Relaxed structures: Pnma Pt3Ge2(101) on Pm-3n Nb3Pt(100)

1 cell of Pt3Ge2(101) on 4 of Nb3Pt(100), with [010] along [011]; the film is strained by +3.6% and −3.6% in the plane and +0.5% along its normal. The learned potential PET-MAD placed the film on the substrate, for up to three pairs of terminations. DFT then relaxed up to 6 Å on each side of the interface, with the rest of the substrate held and the rest of the film rigid, and the same atoms of each slab alone.

The interface (32 Ge, 60 Nb and 68 Pt atoms), relaxed in r2SCAN+rVV10:
160
Lattice="5.1591 5.1591 0 -10.3182 10.3182 0 0 0 38.4" pbc="T T F"
Nb -3.895 5.174 7.344
Nb -1.265 5.176 7.346
Nb 1.264 5.174 7.344
Nb 3.894 5.176 7.346
Nb -9.054 10.334 7.344
Nb -6.424 10.335 7.346
Nb -3.895 10.334 7.344
Nb -1.265 10.335 7.346
Pt -2.59 2.593 7.396
Pt 2.569 2.593 7.396
Pt -7.749 7.752 7.396
Pt -2.59 7.752 7.396
Nb -0.007 2.59 8.346
Nb -5.167 7.749 8.346
Nb -0.007 7.749 8.346
Nb -5.167 12.908 8.346
Pt -0.002 0.004 9.827
Nb -2.585 3.88 9.822
Nb 2.574 3.88 9.822
Pt -5.161 5.163 9.827
Pt -0.002 5.163 9.827
Nb -2.584 6.453 9.823
Nb 2.575 6.453 9.823
Nb -7.744 9.039 9.822
Nb -2.585 9.039 9.822
Pt -5.161 10.322 9.827
Nb -7.743 11.612 9.823
Nb -2.584 11.612 9.823
Nb -0.004 2.582 11.007
Nb -5.163 7.741 11.007
Nb -0.004 7.741 11.007
Nb -5.163 12.9 11.007
Pt -2.579 2.579 12.354
Pt 2.579 2.58 12.354
Nb -3.869 5.159 12.354
Nb -1.29 5.159 12.354
Nb 1.29 5.159 12.354
Nb 3.869 5.159 12.354
Pt -7.739 7.739 12.354
Pt -2.58 7.739 12.354
Nb -9.028 10.318 12.354
Nb -6.449 10.318 12.354
Nb -3.869 10.318 12.354
Nb -1.29 10.318 12.354
Nb -0.025 2.594 13.622
Nb -5.15 7.721 13.619
Nb -5.159 12.902 13.569
Nb 0.001 7.739 13.656
Nb -7.774 11.604 14.846
Nb 2.551 3.881 14.907
Pt 0.006 5.16 14.937
Nb -2.573 6.434 14.946
Nb -7.721 9.019 14.917
Nb -2.552 9.005 14.931
Pt -10.301 10.321 14.889
Pt -5.139 10.316 14.875
Nb -2.556 11.567 14.906
Nb -2.587 3.879 15.021
Nb 2.573 6.451 15.002
Pt 0.008 10.308 14.966
Nb -5.142 12.904 16.117
Nb -0.027 2.592 16.267
Nb -5.162 7.745 16.258
Nb 0.003 7.705 16.346
Pt -7.715 12.802 17.263
Pt -2.614 12.826 17.313
Nb 3.9 5.168 17.421
Pt -2.611 7.743 17.372
Nb -6.456 10.306 17.37
Nb -1.268 5.166 17.547
Nb -9.049 10.313 17.512
Nb -3.915 10.306 17.466
Nb -3.885 5.111 17.57
Nb 1.275 5.189 17.562
Pt 2.574 7.727 17.606
Nb -1.298 10.299 17.575
Nb -5.183 12.842 18.639
Nb 0.167 2.487 18.862
Nb -5.219 7.65 18.912
Nb -0.132 7.815 19.038
Ge -7.697 8.991 19.522
Pt 2.741 3.812 19.579
Ge 3.098 6.218 19.84
Pt -2.647 6.413 19.827
Ge -2.788 9.088 19.778
Pt -5.273 10.298 19.848
Pt -2.66 11.675 19.847
Ge -2.54 3.869 19.897
Ge -5.059 5.226 19.989
Pt -0.115 5.06 20.053
Pt -7.9 11.409 20.128
Pt -5.054 15.13 20.164
Ge -5.811 12.568 21.098
Ge 1.162 3.087 21.249
Pt 1.367 7.119 21.299
Pt -1.197 2.686 21.752
Ge -1.06 6.634 21.893
Pt -5.559 6.725 21.888
Pt -0.409 9.088 21.95
Ge -5.351 9.155 22.039
Pt -3.065 8.15 22.069
Ge -2.84 11.703 22.291
Ge -8.88 10.303 22.353
Pt 1.571 4.867 22.931
Pt -6.659 11.098 23.006
Pt -4.651 13.278 23.117
Pt 4.271 5.495 23.233
Pt 1.048 2.264 23.542
Ge -4.364 5.359 23.738
Ge -0.735 4.204 23.772
Ge 2.252 7.112 23.753
Pt -7.138 8.42 23.853
Pt -4.003 10.245 23.855
Ge -7.043 13.564 23.862
Pt -2.089 6.314 24.128
Pt -0.136 8.327 24.545
Pt -4.64 7.679 24.778
Pt -1.541 11.022 24.821
Ge -2.449 8.743 25.277
Ge 0.225 0.917 25.433
Pt -2.727 3.865 25.384
Pt 0.507 5.797 25.402
Ge -6.121 10.118 25.386
Ge -3.8 12.421 25.398
Pt -7.827 12.132 25.919
Pt -5.826 14.122 25.913
Pt -0.158 3.277 26.31
Pt 3.029 6.455 26.307
Pt -8.38 9.525 26.626
Ge 2.11 4.193 26.818
Ge -1.644 5.598 26.907
Ge -5.499 6.635 26.937
Ge 0.701 7.947 26.912
Pt -5.387 11.685 27.224
Pt -3.256 7.572 27.403
Pt -1.273 9.554 27.403
Pt -5.901 9.013 27.728
Pt -2.717 12.201 27.735
Pt -3.862 5.003 28.316
Ge -3.669 9.967 28.347
Ge -7.675 11.311 28.386
Ge -5.011 13.977 28.383
Ge -0.947 2.087 28.478
Pt 1.242 3.119 29.005
Pt 3.182 5.058 29.008
Pt -0.839 7.135 28.95
Pt -1.323 4.449 29.109
Pt 1.847 7.621 29.111
Ge 0.851 5.449 29.715
Pt -9.684 10.826 29.72
Ge -3.056 7.001 29.908
Ge -6.772 7.916 29.933
Ge -0.692 9.357 29.906
Pt -6.582 12.886 29.976
Pt -4.557 8.944 30.491
Pt -2.639 10.857 30.486
Pt -7.151 10.26 30.583
Pt -3.956 13.457 30.581
Pt -5.138 6.281 30.77
Ge -5.002 11.311 31.106

The strained slab of Pnma Pt3Ge2(101) alone (32 Ge and 48 Pt atoms), relaxed in r2SCAN+rVV10:
80
Lattice="5.1591 5.1591 0 -10.3182 10.3182 0 0 0 25.6" pbc="T T F"
Ge -3.618 7.585 6.966
Ge -1.375 9.823 6.966
Ge -7.499 8.548 7.184
Pt -5.273 9.475 7.61
Pt -3.267 11.48 7.604
Pt 2.957 3.252 7.77
Pt -7.911 10.877 7.941
Pt -4.667 14.117 7.941
Pt -5.749 6.796 8.057
Ge 0.82 2.457 8.313
Ge 3.758 5.388 8.31
Ge -5.655 11.863 8.264
Ge -2.91 3.956 8.563
Pt -2.839 9.047 8.921
Pt -0.718 4.951 9.091
Pt 1.255 6.923 9.091
Pt -3.322 6.33 9.246
Pt -0.124 9.53 9.25
Pt -1.231 2.278 9.601
Ge -1.094 7.301 9.783
Ge -2.258 11.258 9.947
Ge -5.046 8.455 9.95
Ge -8.746 9.794 10.055
Pt 1.712 4.492 10.173
Pt -6.495 10.755 10.528
Pt -4.548 12.703 10.536
Pt 1.188 1.838 10.897
Pt 4.367 5.017 10.896
Ge -6.927 13.131 11.336
Ge -0.478 3.924 11.412
Ge 2.282 6.684 11.411
Pt -7.125 8.173 11.373
Ge -4.208 5.253 11.486
Pt -3.962 10.167 11.519
Pt -1.976 6.218 11.957
Pt -0.02 8.181 11.96
Pt -4.597 7.592 12.373
Pt -1.389 10.796 12.369
Ge -2.389 8.588 12.839
Pt -2.667 3.709 12.946
Ge -6.061 9.962 12.949
Ge 0.285 0.761 12.996
Pt 0.566 5.641 12.965
Ge -3.741 12.265 12.961
Pt -7.767 11.977 13.481
Pt -5.766 13.967 13.475
Pt -0.098 3.122 13.873
Pt 3.088 6.299 13.87
Pt -8.321 9.369 14.189
Ge 2.17 4.037 14.381
Ge -1.584 5.443 14.469
Ge -5.439 6.48 14.5
Ge 0.761 7.791 14.475
Pt -5.327 11.53 14.787
Pt -3.196 7.417 14.966
Pt -1.214 9.399 14.966
Pt -5.841 8.858 15.291
Pt -2.657 12.045 15.298
Pt -3.802 4.848 15.878
Ge -3.609 9.811 15.909
Ge -7.615 11.156 15.949
Ge -4.952 13.822 15.946
Ge -0.887 1.931 16.041
Pt -0.779 6.979 16.513
Pt 1.302 2.963 16.568
Pt 3.242 4.902 16.57
Pt -1.263 4.293 16.672
Pt 1.907 7.466 16.674
Ge 0.91 5.293 17.277
Pt -9.624 10.67 17.283
Ge -2.996 6.845 17.471
Ge -6.712 7.76 17.495
Ge -0.632 9.201 17.469
Pt -6.522 12.73 17.539
Pt -2.579 10.701 18.049
Pt -4.498 8.788 18.053
Pt -7.091 10.104 18.146
Pt -3.896 13.301 18.143
Pt -5.078 6.126 18.332
Ge -4.942 11.156 18.669

The interface (32 Ge, 60 Nb and 68 Pt atoms), relaxed in r2SCAN+rVV10:
160
Lattice="5.1591 5.1591 0 -10.3182 10.3182 0 0 0 38.4" pbc="T T F"
Nb -3.895 5.174 7.308
Nb -1.265 5.176 7.309
Nb 1.264 5.174 7.308
Nb 3.894 5.176 7.309
Nb -9.054 10.334 7.308
Nb -6.424 10.335 7.309
Nb -3.895 10.334 7.308
Nb -1.265 10.335 7.309
Pt -2.59 2.593 7.359
Pt 2.569 2.593 7.359
Pt -7.749 7.752 7.359
Pt -2.59 7.752 7.359
Nb -0.007 2.59 8.309
Nb -5.167 7.749 8.309
Nb -0.007 7.749 8.309
Nb -5.167 12.908 8.309
Pt -0.002 0.004 9.791
Nb -2.585 3.88 9.786
Nb 2.574 3.88 9.786
Pt -5.161 5.163 9.791
Pt -0.002 5.163 9.791
Nb -2.584 6.453 9.787
Nb 2.575 6.453 9.787
Nb -7.744 9.039 9.786
Nb -2.585 9.039 9.786
Pt -5.161 10.322 9.791
Nb -7.743 11.612 9.787
Nb -2.584 11.612 9.787
Nb -0.004 2.582 10.971
Nb -5.163 7.741 10.971
Nb -0.004 7.741 10.971
Nb -5.163 12.9 10.971
Pt -2.579 2.579 12.318
Pt 2.579 2.58 12.318
Nb -3.869 5.159 12.318
Nb -1.29 5.159 12.318
Nb 1.29 5.159 12.318
Nb 3.869 5.159 12.318
Pt -7.739 7.739 12.318
Pt -2.58 7.739 12.318
Nb -9.028 10.318 12.318
Nb -6.449 10.318 12.318
Nb -3.869 10.318 12.318
Nb -1.29 10.318 12.318
Nb -0.003 2.589 13.572
Nb 0.008 7.741 13.6
Nb -5.165 7.75 13.598
Nb -5.151 12.91 13.563
Pt 0.015 0.014 14.87
Nb -2.573 3.868 14.919
Nb 2.586 3.87 14.893
Pt -5.155 5.165 14.894
Pt 0.001 5.174 14.877
Nb -2.579 6.449 14.877
Nb 2.579 6.447 14.924
Nb -7.724 9.032 14.884
Nb -2.557 9.025 14.922
Pt -5.125 10.32 14.868
Nb -7.739 11.603 14.862
Nb -2.569 11.585 14.873
Nb -0.02 2.611 16.2
Nb -5.113 7.729 16.222
Nb 0.047 7.752 16.217
Nb -5.142 12.927 16.165
Pt -7.766 12.848 17.332
Pt -2.561 12.841 17.303
Nb 1.28 5.209 17.445
Nb 3.913 5.227 17.428
Pt -2.469 7.665 17.368
Nb -6.429 10.301 17.375
Pt -2.563 2.58 17.477
Nb -3.869 5.097 17.464
Nb -1.277 5.125 17.46
Nb -9.048 10.326 17.479
Nb -3.862 10.279 17.487
Nb -1.282 10.371 17.539
Nb -5.36 12.838 18.723
Nb 0.117 2.548 18.776
Nb -4.684 7.611 18.895
Nb -0.112 7.753 18.865
Pt 2.693 4.145 19.602
Ge -7.699 8.965 19.555
Pt -2.441 9.012 19.742
Ge 2.742 6.666 19.835
Pt -3.13 11.677 19.755
Pt -0.038 5.265 19.887
Pt -5.318 10.025 19.874
Pt -7.765 11.588 19.929
Pt -5.022 5.139 19.956
Pt -4.996 15.23 20.011
Ge -2.509 5.017 20.161
Ge 1.114 3.003 21.112
Pt -6.199 7.575 21.067
Ge -5.426 12.168 21.185
Pt 1.067 7.938 21.297
Pt -3.495 7.007 21.44
Pt -1.338 3.182 21.548
Ge -1.278 8.084 21.843
Ge -2.303 10.815 22.006
Pt 1.7 5.379 22.088
Ge -8.832 10.482 22.14
Ge -4.791 9.208 22.282
Pt -0.799 0.849 22.949
Pt -6.956 11.699 23.022
Pt -4.83 13.647 22.953
Ge -0.585 5.07 23.267
Pt -7.16 8.83 23.357
Pt 0.868 3.061 23.473
Ge -4.277 5.947 23.5
Ge 3.186 3.87 23.578
Ge 2.102 7.292 23.646
Pt -0.005 8.867 23.942
Pt -4.241 11.051 23.982
Pt -2.038 6.946 24.052
Pt -1.463 11.433 24.346
Pt -4.675 8.303 24.616
Pt -2.605 4.322 24.85
Ge -2.44 9.273 25.077
Ge -6.444 10.403 25.112
Ge -3.592 13.262 25.104
Ge 0.19 1.464 25.207
Pt 0.334 6.482 25.519
Pt -7.852 12.68 25.666
Pt -5.874 14.662 25.669
Pt -0.164 3.835 26.093
Pt 2.981 6.981 26.095
Ge 2.091 4.724 26.646
Ge -1.899 5.949 26.608
Ge 0.876 8.722 26.609
Pt -8.518 10.169 26.563
Ge -5.545 7.215 26.73
Pt -5.296 12.115 26.699
Pt -3.298 8.116 27.176
Pt -1.285 10.125 27.174
Pt -5.97 9.588 27.557
Pt -2.761 12.783 27.55
Ge -3.693 10.516 28.055
Ge -7.408 11.914 28.105
Ge -5.091 14.225 28.112
Ge -0.977 2.643 28.204
Pt -3.9 5.57 28.16
Pt -0.835 7.659 28.502
Pt 1.199 3.659 28.913
Pt -1.356 5.001 28.907
Pt 3.165 5.625 28.904
Pt 1.824 8.181 28.907
Pt 0.713 0.95 29.134
Ge 0.797 6.029 29.473
Ge -2.982 7.533 29.672
Ge -0.697 9.808 29.669
Ge -6.758 8.417 29.762
Pt -6.639 13.463 30.033
Pt -4.534 9.44 30.174
Pt -2.611 11.349 30.177
Pt -7.115 10.797 30.411
Pt -3.974 13.938 30.416
Pt -5.084 6.75 30.502
Ge 1.576 2.294 31.136
Ge 4.528 5.251 31.135
Ge -4.931 11.752 31.102

The strained slab of Pnma Pt3Ge2(101) alone (32 Ge and 48 Pt atoms), relaxed in r2SCAN+rVV10:
80
Lattice="5.1591 5.1591 0 -10.3182 10.3182 0 0 0 25.6" pbc="T T F"
Ge -7.363 9.157 6.974
Pt 3.035 3.918 7.346
Pt -5.179 10.204 7.475
Pt -3.25 12.133 7.476
Pt -7.84 11.544 7.596
Pt -4.592 14.793 7.597
Ge -5.61 12.562 7.978
Ge 0.915 3.132 8.111
Ge 3.822 6.039 8.11
Pt -5.811 7.607 8.197
Pt -2.681 9.636 8.3
Ge -2.862 4.657 8.362
Pt -0.667 5.656 8.854
Pt 1.297 7.621 8.855
Pt -3.3 7.021 9.022
Pt -0.067 10.255 9.022
Pt -1.196 2.99 9.384
Ge -1.072 8.027 9.382
Pt 1.849 5.105 9.725
Ge -4.663 9.205 9.694
Ge -8.675 10.471 9.708
Ge -2.249 11.617 9.695
Pt -6.424 11.422 10.247
Pt -4.469 13.379 10.244
Pt 1.261 2.521 10.626
Pt 4.433 5.69 10.625
Pt -6.98 8.776 10.831
Ge -6.816 13.767 11.057
Ge -0.198 4.73 11.164
Ge -4.15 5.946 11.18
Ge 2.226 7.151 11.166
Pt -3.997 10.954 11.488
Pt -1.894 6.905 11.684
Pt 0.053 8.847 11.682
Pt -4.533 8.295 12.111
Pt -1.335 11.495 12.112
Pt -2.449 4.245 12.302
Ge -2.29 9.257 12.602
Ge -6.295 10.387 12.637
Ge -3.443 13.246 12.628
Ge 0.34 1.448 12.732
Pt 0.484 6.466 13.044
Pt -7.703 12.664 13.191
Pt -5.724 14.646 13.194
Pt -0.014 3.819 13.617
Pt 3.131 6.965 13.62
Ge -1.749 5.933 14.133
Ge 1.026 8.706 14.134
Pt -8.369 10.153 14.088
Ge 2.24 4.707 14.171
Pt -5.146 12.098 14.224
Ge -5.395 7.199 14.255
Pt -3.148 8.1 14.7
Pt -1.135 10.109 14.699
Pt -5.82 9.572 15.082
Pt -2.612 12.767 15.075
Ge -3.544 10.5 15.58
Ge -7.258 11.897 15.629
Ge -4.942 14.208 15.637
Ge -0.828 2.627 15.728
Pt -3.75 5.554 15.685
Pt -0.685 7.643 16.027
Pt 1.348 3.643 16.438
Pt -1.206 4.984 16.431
Pt 3.314 5.608 16.428
Pt 1.973 8.165 16.432
Pt 0.862 0.934 16.659
Ge 0.947 6.013 16.998
Ge -2.832 7.516 17.196
Ge -0.547 9.791 17.194
Ge -6.608 8.4 17.287
Pt -6.49 13.447 17.558
Pt -4.385 9.424 17.699
Pt -2.462 11.333 17.702
Pt -6.965 10.78 17.936
Pt -3.825 13.922 17.941
Pt -4.934 6.734 18.026
Ge -4.781 11.736 18.627
Ge 1.725 2.277 18.661
Ge 4.677 5.234 18.66

The interface (32 Ge, 60 Nb and 68 Pt atoms), relaxed in r2SCAN+rVV10:
160
Lattice="5.1591 5.1591 0 -10.3182 10.3182 0 0 0 38.4" pbc="T T F"
Pt -2.59 2.593 7.407
Pt 2.569 2.593 7.407
Nb -3.895 5.174 7.355
Nb -1.265 5.176 7.357
Nb 1.264 5.174 7.355
Nb 3.894 5.176 7.357
Pt -7.749 7.752 7.407
Pt -2.59 7.752 7.407
Nb -9.054 10.334 7.355
Nb -6.424 10.335 7.357
Nb -3.895 10.334 7.355
Nb -1.265 10.335 7.357
Nb -0.007 2.59 8.357
Nb -5.167 7.749 8.357
Nb -0.007 7.749 8.357
Nb -5.167 12.908 8.357
Pt -0.002 0.004 9.838
Nb -2.585 3.88 9.833
Nb 2.574 3.88 9.833
Pt -5.161 5.163 9.838
Pt -0.002 5.163 9.838
Nb -2.584 6.453 9.834
Nb 2.575 6.453 9.834
Nb -7.744 9.039 9.833
Nb -2.585 9.039 9.833
Pt -5.161 10.322 9.838
Nb -7.743 11.612 9.834
Nb -2.584 11.612 9.834
Nb -0.004 2.582 11.018
Nb -5.163 7.741 11.018
Nb -0.004 7.741 11.018
Nb -5.163 12.9 11.018
Pt -2.579 2.579 12.366
Pt 2.579 2.58 12.366
Nb -3.869 5.159 12.366
Nb -1.29 5.159 12.366
Nb 1.29 5.159 12.366
Nb 3.869 5.159 12.366
Pt -7.739 7.739 12.366
Pt -2.58 7.739 12.366
Nb -9.028 10.318 12.366
Nb -6.449 10.318 12.366
Nb -3.869 10.318 12.366
Nb -1.29 10.318 12.366
Nb -5.159 7.747 13.581
Nb 0.007 7.725 13.627
Nb -5.181 12.915 13.625
Nb 0.004 2.578 13.671
Nb -2.556 3.843 14.934
Pt -5.139 5.158 14.88
Nb -2.558 6.408 14.912
Nb -7.767 9.038 14.939
Nb -2.563 9.018 14.928
Pt -5.145 10.318 14.904
Nb -2.611 11.605 14.873
Nb 2.573 3.876 15.033
Pt 0.01 5.149 14.966
Nb 2.586 6.432 14.953
Pt -10.309 10.32 14.962
Nb -7.743 11.605 15.016
Nb -5.157 7.74 16.122
Nb 0.001 2.551 16.349
Nb -0.011 7.739 16.261
Nb -5.188 12.903 16.255
Pt -2.636 7.659 17.328
Pt -2.578 12.823 17.328
Pt 2.547 7.742 17.375
Nb -1.295 10.287 17.375
Nb -3.911 5.139 17.461
Nb -6.413 10.319 17.457
Nb -3.892 10.301 17.52
Nb -1.298 5.136 17.561
Nb 1.279 5.113 17.572
Nb 3.895 5.169 17.573
Nb -9.034 10.357 17.608
Pt -7.744 12.888 17.603
Nb -5.247 7.653 18.631
Nb -5.006 12.832 18.816
Nb -0.058 7.639 18.908
Nb -0.151 2.634 19.029
Ge -2.533 8.945 19.53
Pt -7.6 9.016 19.693
Ge -2.788 3.914 19.794
Pt 2.512 6.434 19.833
Ge 2.664 3.895 19.918
Pt -2.617 6.48 19.852
Pt -0.061 10.268 19.856
Ge -7.101 11.381 19.892
Ge 0.095 5.2 19.97
Pt -2.661 11.382 20.03
Pt 5.051 5.053 20.135
Pt -4.974 9.89 20.199
Ge -5.729 7.379 21.107
Pt 1.435 2.022 21.213
Ge -4.095 13.091 21.186
Ge -1.016 1.494 21.89
Pt -0.29 6.714 21.88
Pt -0.337 3.931 21.965
Ge -0.112 9.148 22.049
Pt -6.394 13.111 21.994
Pt -2.987 3.017 22.11
Ge -2.723 6.518 22.306
Pt -8.541 9.94 22.42
Ge -3.605 10.257 22.37
Pt -1.414 11.1 23.008
Pt -4.542 8.089 23.12
Pt -5.947 10.623 23.19
Pt -4.003 12.6 23.544
Ge 0.939 5.353 23.697
Ge -6.947 8.416 23.81
Ge -8.099 11.96 23.792
Ge -5.464 14.715 23.834
Pt -3.91 5.084 23.877
Pt -1.868 8.42 23.855
Pt 3.207 6.349 24.181
Pt -0.011 3.181 24.549
Pt -1.428 5.856 24.799
Pt 0.646 7.646 24.763
Pt 2.684 3.733 24.98
Ge -2.327 3.584 25.285
Ge -3.706 7.27 25.392
Ge -0.86 10.133 25.382
Ge -4.857 11.254 25.413
Pt 0.446 0.803 25.764
Pt -5.743 8.973 25.888
Pt -2.573 12.151 25.892
Pt -7.214 11.628 26.317
Pt -5.217 13.62 26.312
Pt -3.136 9.545 26.603
Ge 1.017 3.032 26.863
Ge 3.385 5.391 26.864
Ge -0.266 6.68 26.935
Ge -8.118 9.368 26.853
Pt -5.301 6.549 27.217
Pt -1.16 4.421 27.392
Pt 1.995 7.575 27.391
Pt -2.637 7.07 27.74
Pt -0.664 9.046 27.738
Ge -3.57 4.819 28.322
Pt 1.368 5.048 28.413
Ge -4.94 8.858 28.357
Ge -2.445 11.354 28.358
Ge -6.029 12.444 28.503
Pt -0.73 1.984 28.784
Pt -7.051 10.252 29.021
Pt -3.838 13.467 29.025
Pt 1.927 2.497 29.164
Pt 3.917 4.487 29.167
Ge -9.389 10.648 29.717
Pt -4.427 10.842 29.714
Ge -0.621 4.16 29.893
Ge 2.256 7.042 29.894
Ge -1.495 7.91 29.938
Pt -6.489 7.746 29.956
Pt -2.527 5.695 30.467
Pt -3.85 8.297 30.528
Pt 0.717 8.944 30.472
Pt -1.879 10.267 30.529
Pt 0.154 6.262 30.728
Ge -4.901 6.163 31.074

The strained slab of Pnma Pt3Ge2(101) alone (32 Ge and 48 Pt atoms), relaxed in r2SCAN+rVV10:
80
Lattice="5.1591 5.1591 0 -10.3182 10.3182 0 0 0 25.6" pbc="T T F"
Ge -1.316 4.707 6.968
Ge 1.6 7.624 6.963
Ge -2.271 8.577 7.206
Pt -3.197 6.35 7.619
Pt -0.043 9.505 7.619
Pt -7.287 8.434 7.694
Pt -4.602 8.985 7.951
Pt -2.68 10.909 7.951
Pt -0.521 6.829 8.095
Ge -5.59 6.738 8.27
Ge -6.499 10.574 8.361
Ge -4.267 12.807 8.369
Ge 2.344 3.957 8.589
Pt -2.764 3.908 8.931
Pt 1.331 1.781 9.098
Pt 4.523 4.972 9.098
Pt -0.041 4.374 9.23
Pt 1.936 6.339 9.215
Pt -6.343 12.645 9.71
Ge -1.017 2.161 9.778
Ge -2.189 6.118 9.965
Ge 0.187 8.497 9.968
Pt -8.479 9.624 10.032
Ge -3.506 9.809 10.073
Pt -4.451 7.551 10.547
Pt -1.249 10.752 10.542
Pt -5.879 10.181 10.903
Pt -3.884 12.183 10.911
Ge -6.827 7.968 11.334
Ge 1.036 5.274 11.431
Pt -1.872 8.176 11.406
Pt -3.856 5.006 11.547
Ge -8.072 11.642 11.463
Ge -5.338 14.379 11.46
Pt 0.076 3.037 11.969
Pt 3.268 6.235 11.97
Pt -1.283 5.65 12.382
Pt 0.655 7.596 12.385
Pt 2.733 3.576 12.563
Ge -2.278 3.427 12.868
Ge -3.657 7.113 12.975
Ge -0.811 9.976 12.964
Ge -4.808 11.097 12.995
Pt 0.495 0.646 13.346
Pt -5.694 8.816 13.471
Pt -2.524 11.995 13.474
Pt -7.165 11.471 13.899
Pt -5.168 13.463 13.895
Pt -3.087 9.389 14.186
Ge 1.066 2.875 14.445
Ge 3.434 5.234 14.446
Ge -8.069 9.211 14.436
Ge -0.217 6.523 14.518
Pt -5.252 6.393 14.8
Pt -1.111 4.264 14.974
Pt 2.044 7.418 14.974
Pt -2.588 6.913 15.323
Pt -0.615 8.889 15.32
Ge -3.521 4.662 15.905
Ge -4.891 8.701 15.939
Ge -2.396 11.197 15.941
Pt 1.417 4.891 15.995
Ge -5.98 12.287 16.086
Pt -0.681 1.827 16.366
Pt -7.002 10.095 16.604
Pt -3.789 13.31 16.607
Pt 1.976 2.34 16.746
Pt 3.966 4.33 16.749
Ge -9.34 10.491 17.299
Pt -4.378 10.685 17.296
Ge -0.572 4.003 17.476
Ge 2.305 6.885 17.477
Pt -6.44 7.59 17.538
Ge -1.446 7.753 17.521
Pt -2.478 5.538 18.05
Pt -3.801 8.14 18.111
Pt 0.766 8.787 18.055
Pt -1.83 10.11 18.112
Pt 0.203 6.105 18.311
Ge -4.852 6.006 18.657
